Relaxed structures: P42/nmc ZrO2(101) on P-6m2 InSe(0001)

2 cells of ZrO2(101) on 3 of InSe(0001), with [1-1-1] along [1-100]; the film is strained by −3.0% and −4.5% in the plane and +7.9% along its normal. The learned potential PET-MAD placed the film on the substrate, for up to three pairs of terminations. DFT then relaxed up to 6 Å on each side of the interface, with the rest of the substrate held and the rest of the film rigid, and the same atoms of each slab alone.

The interface (24 In, 56 O, 24 Se and 28 Zr atoms), relaxed in r2SCAN+rVV10:
132
Lattice="0 6.9732 0 -6.039 -3.4866 0 0 0 69.12" pbc="T T F"
Se -6.034 -3.48 7.427
Se -4.021 0.007 7.427
Se -2.008 3.493 7.427
In -6.034 -1.156 8.699
In -2.008 -1.156 8.699
In -4.021 2.331 8.699
In -2.013 -1.162 11.489
In -4.026 2.324 11.489
In 0 2.324 11.489
Se -4.026 0 12.756
Se 0 0 12.756
Se -2.013 3.487 12.756
Se -4.026 -2.324 15.878
Se -2.013 1.162 15.878
Se 0 4.649 15.878
In -4.026 0 17.146
In 0 0 17.146
In -2.013 3.487 17.146
In -4.026 0 19.934
In 0 0 19.934
In -2.013 3.487 19.934
Se -4.026 -2.324 21.202
Se -2.013 1.162 21.202
Se 0 4.649 21.202
Se -4.026 0 24.323
Se 0 0 24.323
Se -2.013 3.487 24.323
In -2.013 -1.162 25.591
In -4.026 2.324 25.591
In 0 2.324 25.591
In -2.013 -1.162 28.379
In -4.026 2.324 28.379
In 0 2.324 28.379
Se -4.026 0 29.647
Se 0 0 29.647
Se -2.013 3.487 29.647
Se -4.026 -2.324 32.769
Se -2.013 1.162 32.769
Se 0 4.649 32.769
In -6.034 -3.482 34.03
In -4.025 -0.007 34.038
In -2.019 3.489 34.029
In -3.995 0.013 36.829
In -0.018 0.016 36.815
In -2.004 3.459 36.813
Se -6.036 1.167 38.037
Se -2.005 1.165 38.099
Se -4.016 4.641 38.099
O -3.118 -0.333 40.777
O -0.139 1.394 40.771
O -2.973 2.851 40.901
O -6.017 1.147 41.124
Zr -4.083 -2.211 41.319
Zr -4.04 1.261 41.822
Zr -1.06 2.976 41.821
Zr -1.02 -0.554 41.852
O -5.063 3.202 42.359
O -2.238 4.83 42.368
O -4.913 -0.761 42.635
O -1.971 1.116 42.68
O -4.171 1.344 43.924
O -1.068 3.133 43.926
O -0.882 6.202 44.109
O -3.921 4.489 44.433
Zr -4.986 -0.638 44.698
Zr -1.99 1.148 44.75
Zr -5.034 2.924 45.034
Zr -2.007 4.67 45.032
O -3.055 -0.408 45.482
O -0.112 1.291 45.484
O -5.894 0.938 45.845
O -2.865 2.664 45.843
O -5.08 3.015 47.129
O -2.06 4.759 47.129
O -4.85 -0.876 47.492
O -1.831 0.867 47.492
Zr -5.937 1.011 47.921
Zr -2.917 2.754 47.921
Zr -5.982 -2.401 48.256
Zr -2.963 -0.658 48.256
O -4.052 1.231 48.686
O -1.032 2.974 48.686
O -3.819 4.313 49.047
O -0.799 6.056 49.047
O -3.037 -0.523 50.321
O -0.018 1.22 50.321
O -5.826 0.815 50.684
O -2.807 2.559 50.684
Zr -3.894 4.445 51.113
Zr -0.874 6.189 51.113
Zr -3.939 1.033 51.448
Zr -0.92 2.777 51.448
O -5.028 2.922 51.878
O -2.009 4.666 51.878
O -4.795 -0.969 52.239
O -1.776 0.774 52.239
O -4.013 1.168 53.513
O -0.994 2.911 53.513
O -3.783 4.25 53.876
O -0.764 5.993 53.876
Zr -4.87 -0.836 54.305
Zr -1.851 0.907 54.305
Zr -4.916 2.725 54.64
Zr -1.896 4.468 54.64
O -6.005 -2.36 55.07
O -2.985 -0.616 55.07
O -5.772 0.722 55.431
O -2.752 2.466 55.431
O -4.957 2.796 56.707
O -1.937 4.539 56.707
O -4.744 -1.057 57.045
O -1.724 0.686 57.045
Zr -5.824 0.818 57.537
Zr -2.804 2.561 57.537
Zr -5.853 -2.624 57.781
Zr -2.833 -0.88 57.781
O -3.918 1.004 58.31
O -0.898 2.747 58.31
O -3.716 4.13 58.594
O -0.697 5.873 58.594
O -5.895 -2.561 59.84
O -2.876 -0.817 59.84
O -5.71 0.633 60.089
O -2.69 2.376 60.089
Zr -3.792 4.269 60.723
Zr -0.773 6.012 60.723
Zr -3.77 0.793 60.795
Zr -0.751 2.536 60.795
O -4.848 2.615 61.508
O -1.828 4.358 61.508
O -4.736 -1.104 61.689
O -1.717 0.64 61.689

The strained slab of P42/nmc ZrO2(101) alone (56 O and 28 Zr atoms), relaxed in r2SCAN+rVV10:
84
Lattice="0 6.9732 0 -6.039 -3.4866 0 0 0 34.56" pbc="T T F"
O -3.142 -0.384 6.841
O -0.096 1.365 6.857
O -2.974 2.862 6.988
O -6.006 1.131 7.132
Zr -4.059 -2.208 7.498
Zr -0.983 -0.561 7.901
Zr -4.03 1.238 7.869
Zr -1.045 2.96 7.866
O -5.064 3.159 8.463
O -2.193 4.831 8.464
O -4.917 -0.748 8.723
O -1.965 1.092 8.72
O -4.147 1.33 9.985
O -1.07 3.106 9.979
O -0.877 6.204 10.185
O -3.914 4.482 10.465
Zr -4.98 -0.643 10.787
Zr -1.982 1.135 10.798
Zr -5.021 2.913 11.081
Zr -1.999 4.658 11.078
O -3.049 -0.421 11.546
O -0.1 1.284 11.547
O -5.89 0.931 11.895
O -2.857 2.655 11.894
O -5.07 3.003 13.179
O -2.05 4.746 13.179
O -4.84 -0.888 13.542
O -1.821 0.855 13.542
Zr -5.927 0.998 13.971
Zr -2.907 2.742 13.971
Zr -5.972 -2.414 14.306
Zr -2.953 -0.67 14.306
O -4.042 1.219 14.736
O -1.022 2.962 14.736
O -3.809 4.301 15.097
O -0.789 6.044 15.097
O -3.027 -0.536 16.371
O -0.008 1.208 16.371
O -5.817 0.803 16.734
O -2.797 2.546 16.734
Zr -3.884 4.433 17.163
Zr -0.864 6.176 17.163
Zr -3.929 1.021 17.498
Zr -0.91 2.764 17.498
O -5.018 2.91 17.928
O -1.999 4.653 17.928
O -4.785 -0.981 18.289
O -1.766 0.762 18.289
O -4.004 1.156 19.563
O -0.984 2.899 19.563
O -3.773 4.238 19.926
O -0.754 5.981 19.926
Zr -4.86 -0.849 20.355
Zr -1.841 0.895 20.355
Zr -4.906 2.712 20.69
Zr -1.886 4.456 20.69
O -5.995 -2.372 21.12
O -2.975 -0.629 21.12
O -5.762 0.71 21.481
O -2.743 2.453 21.481
O -4.947 2.784 22.757
O -1.927 4.527 22.757
O -4.734 -1.069 23.095
O -1.714 0.674 23.095
Zr -5.814 0.806 23.587
Zr -2.794 2.549 23.587
Zr -5.843 -2.636 23.831
Zr -2.823 -0.893 23.831
O -3.908 0.992 24.36
O -0.889 2.735 24.36
O -3.706 4.117 24.645
O -0.687 5.861 24.645
O -5.885 -2.573 25.89
O -2.866 -0.83 25.89
O -5.7 0.621 26.139
O -2.68 2.364 26.139
Zr -3.76 0.781 26.846
Zr -0.741 2.524 26.846
Zr -3.782 4.256 26.773
Zr -0.763 6 26.773
O -4.838 2.602 27.558
O -1.818 4.346 27.558
O -4.726 -1.116 27.739
O -1.707 0.627 27.739
